Relaxed structures from a DFT study of the reaction AlCl3(g) → AlCl2* + Cl* (dissociative adsorption; AlCl2 goes to the N atom and Cl to the Ga atom) at two bonded surface atoms (bare Ga and bare N) on clean GaN(11-20)

They can include metastable forms, forms that only their symmetry keeps from distorting, and reference structures, such as a clean host or a free molecule. Many lattices were held, and may come from another functional. Learned potentials proposed many of the starting structures, and made any amorphous part.

A slab (1 Al, 3 Cl, 40 Ga, 16 H and 40 N atoms), relaxed in r2SCAN+rVV10 with the first 32 atoms held:
100
Lattice="11.0051 0 0 0 10.3482 0 0 0 25" pbc="T T F"
H 3.844 2.071 6
H 9.347 2.071 6
H 1.658 4.658 6
H 7.161 4.658 6
H 3.844 7.245 6
H 9.347 7.245 6
H 1.658 9.832 6
H 7.161 9.832 6
H 1.394 2.281 6.458
H 6.897 2.281 6.458
H 4.109 4.868 6.458
H 9.611 4.868 6.458
H 1.394 7.455 6.458
H 6.897 7.455 6.458
H 4.109 10.042 6.458
H 9.611 10.042 6.458
Ga 0.917 0 7.284
Ga 6.42 0 7.284
N 0.917 1.949 7.284
N 6.42 1.949 7.284
Ga 4.585 2.587 7.284
Ga 10.088 2.587 7.284
N 4.585 4.536 7.284
N 10.088 4.536 7.284
Ga 0.917 5.174 7.284
Ga 6.42 5.174 7.284
N 0.917 7.123 7.284
N 6.42 7.123 7.284
Ga 4.585 7.761 7.284
Ga 10.088 7.761 7.284
N 4.585 9.71 7.284
N 10.088 9.71 7.284
Ga 3.648 0.025 8.877
Ga 9.149 0.026 8.873
N 3.689 1.974 8.898
N 9.189 1.973 8.894
Ga 1.855 2.613 8.875
Ga 7.356 2.615 8.874
N 1.82 4.561 8.897
N 7.315 4.561 8.898
Ga 3.652 5.204 8.875
Ga 9.15 5.202 8.87
N 3.691 7.15 8.902
N 9.189 7.148 8.891
Ga 1.857 7.787 8.875
Ga 7.354 7.788 8.871
N 1.814 9.735 8.895
N 7.315 9.736 8.894
Ga 0.908 0.03 10.47
Ga 6.403 0.032 10.464
N 0.937 1.983 10.467
N 6.433 1.984 10.463
Ga 4.594 2.611 10.475
Ga 10.1 2.613 10.466
N 4.57 4.565 10.477
N 10.08 4.565 10.455
Ga 0.912 5.206 10.468
Ga 6.411 5.208 10.474
N 0.937 7.156 10.466
N 6.43 7.155 10.452
Ga 4.593 7.796 10.489
Ga 10.1 7.792 10.463
N 4.561 9.747 10.472
N 10.072 9.744 10.462
Ga 3.653 0.005 12.13
Ga 9.154 0.025 12.105
N 3.659 1.97 12.091
N 9.17 1.971 12.076
Ga 1.836 2.608 12.121
Ga 7.346 2.594 12.111
N 7.353 4.542 12.071
N 1.838 4.559 12.098
Ga 3.652 5.223 12.076
Ga 9.171 5.198 12.086
N 9.159 7.143 12.061
N 3.67 7.153 12.102
Ga 1.844 7.785 12.12
Ga 7.333 7.798 12.089
N 1.825 9.732 12.087
N 7.335 9.74 12.066
Ga 0.724 0.143 13.47
Ga 6.24 0.116 13.466
Ga 4.735 2.644 13.506
Ga 10.251 2.736 13.468
Ga 0.716 5.331 13.465
Ga 6.432 5.338 13.525
Ga 10.236 7.912 13.452
N 4.646 4.553 13.602
N 6.444 7.17 13.637
Ga 4.722 7.876 13.577
N 6.435 1.939 13.662
N 0.915 1.958 13.669
N 10.052 4.552 13.666
N 0.903 7.142 13.66
N 4.559 9.72 13.689
N 10.051 9.725 13.671
Al 4.432 4.814 15.399
Cl 3.611 6.775 15.743
Cl 3.451 3.016 16.016
Cl 6.55 4.774 15.985

A slab (1 Al, 3 Cl, 40 Ga, 16 H and 40 N atoms), relaxed in r2SCAN+rVV10 with the first 32 atoms held:
100
Lattice="11.0051 0 0 0 10.3482 0 0 0 25" pbc="T T F"
H 3.844 2.071 6
H 9.347 2.071 6
H 1.658 4.658 6
H 7.161 4.658 6
H 3.844 7.245 6
H 9.347 7.245 6
H 1.658 9.832 6
H 7.161 9.832 6
H 1.394 2.281 6.458
H 6.897 2.281 6.458
H 4.109 4.868 6.458
H 9.611 4.868 6.458
H 1.394 7.455 6.458
H 6.897 7.455 6.458
H 4.109 10.042 6.458
H 9.611 10.042 6.458
Ga 0.917 0 7.284
Ga 6.42 0 7.284
N 0.917 1.949 7.284
N 6.42 1.949 7.284
Ga 4.585 2.587 7.284
Ga 10.088 2.587 7.284
N 4.585 4.536 7.284
N 10.088 4.536 7.284
Ga 0.917 5.174 7.284
Ga 6.42 5.174 7.284
N 0.917 7.123 7.284
N 6.42 7.123 7.284
Ga 4.585 7.761 7.284
Ga 10.088 7.761 7.284
N 4.585 9.71 7.284
N 10.088 9.71 7.284
Ga 1.872 2.626 8.846
Ga 3.659 0.026 8.871
Ga 9.152 0.027 8.872
N 3.702 1.975 8.896
N 9.2 1.976 8.896
Ga 7.365 2.618 8.868
N 1.798 4.57 8.916
N 7.297 4.563 8.914
Ga 3.645 5.198 8.884
Ga 9.13 5.206 8.876
N 3.684 7.142 8.891
N 9.187 7.152 8.896
Ga 1.853 7.787 8.871
Ga 7.352 7.78 8.879
N 1.823 9.737 8.892
N 7.326 9.728 8.887
N 0.93 1.985 10.429
N 4.595 9.72 10.44
Ga 0.903 0.028 10.453
Ga 6.44 0.009 10.473
N 6.49 1.965 10.467
Ga 4.652 2.606 10.459
Ga 10.102 2.654 10.455
N 4.557 4.554 10.483
N 10.023 4.597 10.486
Ga 0.86 5.235 10.489
Ga 6.401 5.19 10.533
N 6.438 7.138 10.463
N 0.915 7.183 10.46
Ga 4.602 7.767 10.465
Ga 10.074 7.797 10.479
N 10.075 9.753 10.464
Ga 1.914 2.648 11.933
N 3.712 1.943 12.03
Ga 3.69 0.009 12.065
Ga 9.189 0.053 12.112
N 9.281 1.998 12.105
Ga 7.422 2.614 12.117
N 1.776 4.59 12.104
Ga 3.627 5.171 12.102
N 3.631 7.119 12.059
N 9.168 7.176 12.124
Ga 7.313 7.718 12.145
Ga 1.833 7.819 12.095
N 7.391 9.677 12.071
N 1.85 9.791 12.074
N 7.238 4.546 12.174
Ga 9.082 5.215 12.167
Ga 6.286 0.058 13.441
Ga 4.726 7.875 13.439
Ga 0.867 0.264 13.497
Ga 4.869 2.54 13.503
Ga 10.354 2.826 13.469
Ga 10.28 8.031 13.456
N 6.552 1.856 13.608
Ga 0.704 5.434 13.572
N 6.33 7.033 13.635
N 4.583 9.694 13.616
N 1.177 2.171 13.726
N 4.212 4.31 13.746
N 10.056 4.601 13.665
N 0.932 7.254 13.662
N 10.171 9.872 13.673
Ga 6.239 5.172 13.833
Al 2.642 3.378 14.563
Cl 3.737 1.847 15.634
Cl 7.006 4.429 15.711
Cl 1.58 4.776 15.791

A slab (1 Al, 3 Cl, 40 Ga, 16 H and 40 N atoms), relaxed in r2SCAN+rVV10 with the first 32 atoms held:
100
Lattice="11.0051 0 0 0 10.3482 0 0 0 25" pbc="T T F"
H 3.844 2.071 6
H 9.347 2.071 6
H 1.658 4.658 6
H 7.161 4.658 6
H 3.844 7.245 6
H 9.347 7.245 6
H 1.658 9.832 6
H 7.161 9.832 6
H 1.394 2.281 6.458
H 6.897 2.281 6.458
H 4.109 4.868 6.458
H 9.611 4.868 6.458
H 1.394 7.455 6.458
H 6.897 7.455 6.458
H 4.109 10.042 6.458
H 9.611 10.042 6.458
Ga 0.917 0 7.284
Ga 6.42 0 7.284
N 0.917 1.949 7.284
N 6.42 1.949 7.284
Ga 4.585 2.587 7.284
Ga 10.088 2.587 7.284
N 4.585 4.536 7.284
N 10.088 4.536 7.284
Ga 0.917 5.174 7.284
Ga 6.42 5.174 7.284
N 0.917 7.123 7.284
N 6.42 7.123 7.284
Ga 4.585 7.761 7.284
Ga 10.088 7.761 7.284
N 4.585 9.71 7.284
N 10.088 9.71 7.284
Ga 3.645 0.024 8.873
Ga 9.152 0.025 8.873
N 3.687 1.975 8.896
N 9.191 1.972 8.893
Ga 1.852 2.618 8.874
Ga 7.359 2.612 8.869
N 1.812 4.564 8.905
N 7.315 4.559 8.894
Ga 3.643 5.206 8.878
Ga 9.153 5.202 8.873
N 3.693 7.15 8.906
N 9.188 7.147 8.891
Ga 1.855 7.783 8.878
Ga 7.356 7.789 8.871
N 1.815 9.732 8.892
N 7.317 9.735 8.892
Ga 0.911 0.026 10.468
Ga 6.402 0.027 10.459
N 0.941 1.98 10.463
N 6.432 1.98 10.457
Ga 4.595 2.613 10.463
Ga 10.105 2.612 10.464
N 4.566 4.569 10.494
N 10.066 4.562 10.461
Ga 0.9 5.203 10.494
Ga 6.406 5.217 10.454
N 0.937 7.152 10.466
N 6.429 7.16 10.457
Ga 4.589 7.798 10.498
Ga 10.102 7.787 10.464
N 4.561 9.75 10.467
N 10.075 9.739 10.458
Ga 3.655 0.015 12.122
Ga 9.159 0.017 12.1
N 3.668 1.986 12.09
N 9.172 1.963 12.067
Ga 1.832 2.613 12.119
Ga 7.363 2.599 12.087
N 7.321 4.544 12.064
N 1.818 4.56 12.11
Ga 3.611 5.227 12.075
Ga 9.168 5.194 12.108
N 9.156 7.137 12.059
N 3.677 7.154 12.117
Ga 1.836 7.772 12.129
Ga 7.342 7.791 12.097
N 1.835 9.724 12.08
N 7.337 9.735 12.064
Ga 6.252 0.143 13.445
Ga 6.313 5.351 13.435
Ga 10.253 7.89 13.445
Ga 0.717 0.121 13.455
Ga 4.78 2.67 13.462
Ga 10.251 2.734 13.465
N 0.908 1.931 13.643
Ga 0.766 5.284 13.608
N 6.428 7.148 13.64
Ga 4.704 7.905 13.611
N 6.463 1.97 13.661
N 10.049 4.544 13.656
N 4.565 4.555 13.726
N 0.911 7.131 13.664
N 10.046 9.706 13.661
N 4.578 9.756 13.672
Al 3.912 4.974 15.411
Cl 1.829 4.365 15.611
Cl 3.801 7.142 15.699
Cl 5.083 4.027 16.873

A slab (1 Al, 3 Cl, 40 Ga, 16 H and 40 N atoms), relaxed in r2SCAN+rVV10 with the first 32 atoms held:
100
Lattice="11.0051 0 0 0 10.3482 0 0 0 25" pbc="T T F"
H 3.844 2.071 6
H 9.347 2.071 6
H 1.658 4.658 6
H 7.161 4.658 6
H 3.844 7.245 6
H 9.347 7.245 6
H 1.658 9.832 6
H 7.161 9.832 6
H 1.394 2.281 6.458
H 6.897 2.281 6.458
H 4.109 4.868 6.458
H 9.611 4.868 6.458
H 1.394 7.455 6.458
H 6.897 7.455 6.458
H 4.109 10.042 6.458
H 9.611 10.042 6.458
Ga 0.917 0 7.284
Ga 6.42 0 7.284
N 0.917 1.949 7.284
N 6.42 1.949 7.284
Ga 4.585 2.587 7.284
Ga 10.088 2.587 7.284
N 4.585 4.536 7.284
N 10.088 4.536 7.284
Ga 0.917 5.174 7.284
Ga 6.42 5.174 7.284
N 0.917 7.123 7.284
N 6.42 7.123 7.284
Ga 4.585 7.761 7.284
Ga 10.088 7.761 7.284
N 4.585 9.71 7.284
N 10.088 9.71 7.284
Ga 3.646 0.029 8.871
Ga 9.152 0.027 8.873
N 3.69 1.978 8.899
N 9.191 1.974 8.893
Ga 1.854 2.617 8.876
Ga 7.358 2.612 8.869
N 1.809 4.564 8.908
N 7.314 4.56 8.896
Ga 3.643 5.197 8.881
Ga 9.153 5.202 8.876
N 3.688 7.143 8.897
N 9.188 7.147 8.891
Ga 1.853 7.785 8.873
Ga 7.357 7.788 8.87
N 1.816 9.734 8.893
N 7.317 9.734 8.892
Ga 0.909 0.034 10.465
Ga 6.405 0.028 10.461
N 0.941 1.986 10.465
N 6.434 1.978 10.453
Ga 4.596 2.608 10.48
Ga 10.105 2.619 10.465
N 4.564 4.565 10.496
N 10.064 4.569 10.467
Ga 0.9 5.203 10.499
Ga 6.406 5.208 10.462
N 0.935 7.154 10.458
N 6.429 7.154 10.457
Ga 4.591 7.791 10.469
Ga 10.1 7.789 10.463
N 4.563 9.741 10.463
N 10.075 9.742 10.458
Ga 3.648 0.022 12.104
Ga 9.16 0.032 12.097
N 3.668 1.974 12.088
N 9.179 1.976 12.066
Ga 1.837 2.611 12.125
Ga 7.358 2.601 12.088
N 1.817 4.562 12.122
N 7.314 4.551 12.08
Ga 3.619 5.198 12.092
Ga 9.161 5.195 12.119
N 3.666 7.138 12.096
N 9.159 7.14 12.064
Ga 1.83 7.788 12.108
Ga 7.35 7.781 12.093
N 1.831 9.736 12.079
N 7.342 9.722 12.061
Ga 10.253 7.921 13.439
Ga 0.721 0.144 13.464
Ga 6.281 0.14 13.454
Ga 10.256 2.748 13.47
Ga 6.272 5.323 13.46
Ga 4.762 7.93 13.465
N 6.479 1.958 13.637
Ga 4.731 2.566 13.562
Ga 0.762 5.317 13.598
N 0.91 7.166 13.64
N 0.918 1.955 13.666
N 4.555 4.515 13.718
N 10.055 4.558 13.666
N 6.425 7.13 13.652
N 4.588 9.742 13.656
N 10.044 9.733 13.664
Al 3.904 4.502 15.452
Cl 3.916 2.304 15.783
Cl 1.794 4.917 15.768
Cl 5.099 5.613 16.768

A slab (1 Al, 3 Cl, 40 Ga, 16 H and 40 N atoms), relaxed in r2SCAN+rVV10 with the first 32 atoms held:
100
Lattice="11.0051 0 0 0 10.3482 0 0 0 25" pbc="T T F"
H 3.844 2.071 6
H 9.347 2.071 6
H 1.658 4.658 6
H 7.161 4.658 6
H 3.844 7.245 6
H 9.347 7.245 6
H 1.658 9.832 6
H 7.161 9.832 6
H 1.394 2.281 6.458
H 6.897 2.281 6.458
H 4.109 4.868 6.458
H 9.611 4.868 6.458
H 1.394 7.455 6.458
H 6.897 7.455 6.458
H 4.109 10.042 6.458
H 9.611 10.042 6.458
Ga 0.917 0 7.284
Ga 6.42 0 7.284
N 0.917 1.949 7.284
N 6.42 1.949 7.284
Ga 4.585 2.587 7.284
Ga 10.088 2.587 7.284
N 4.585 4.536 7.284
N 10.088 4.536 7.284
Ga 0.917 5.174 7.284
Ga 6.42 5.174 7.284
N 0.917 7.123 7.284
N 6.42 7.123 7.284
Ga 4.585 7.761 7.284
Ga 10.088 7.761 7.284
N 4.585 9.71 7.284
N 10.088 9.71 7.284
Ga 3.647 0.023 8.875
Ga 9.15 0.025 8.873
N 3.687 1.973 8.893
N 9.189 1.973 8.893
Ga 1.854 2.614 8.874
Ga 7.357 2.616 8.872
N 1.818 4.561 8.898
N 7.312 4.562 8.902
Ga 3.651 5.206 8.877
Ga 9.148 5.202 8.872
N 3.691 7.15 8.903
N 9.189 7.147 8.891
Ga 1.856 7.786 8.876
Ga 7.354 7.788 8.871
N 1.814 9.734 8.895
N 7.316 9.735 8.893
Ga 0.907 0.028 10.469
Ga 6.403 0.029 10.463
N 0.937 1.982 10.465
N 6.434 1.983 10.461
Ga 4.595 2.613 10.461
Ga 10.101 2.614 10.465
N 4.567 4.567 10.485
N 10.072 4.565 10.459
Ga 0.905 5.206 10.47
Ga 6.409 5.211 10.481
N 0.936 7.155 10.466
N 6.43 7.155 10.451
Ga 4.592 7.794 10.492
Ga 10.099 7.791 10.464
N 4.562 9.746 10.468
N 10.072 9.742 10.461
Ga 3.655 0.005 12.123
Ga 9.155 0.021 12.104
N 3.658 1.97 12.074
N 9.174 1.967 12.075
Ga 1.834 2.609 12.118
Ga 7.356 2.597 12.104
N 7.337 4.543 12.088
N 1.829 4.559 12.098
Ga 3.638 5.228 12.082
Ga 9.162 5.197 12.095
N 9.158 7.142 12.063
N 3.671 7.155 12.104
Ga 1.844 7.783 12.121
Ga 7.331 7.792 12.092
N 1.827 9.731 12.085
N 7.336 9.738 12.065
Ga 4.764 2.664 13.441
Ga 0.728 0.141 13.469
Ga 6.239 0.12 13.457
Ga 10.255 2.733 13.469
Ga 0.713 5.325 13.475
Ga 10.237 7.909 13.453
N 4.601 4.547 13.643
Ga 6.409 5.332 13.553
N 6.437 7.164 13.63
Ga 4.715 7.882 13.594
N 6.443 1.945 13.66
N 0.921 1.955 13.666
N 10.048 4.546 13.668
N 0.904 7.137 13.661
N 4.561 9.732 13.681
N 10.054 9.723 13.669
Al 4.345 4.906 15.431
Cl 3.682 6.968 15.665
Cl 6.467 4.771 16.012
Cl 3.072 3.497 16.332
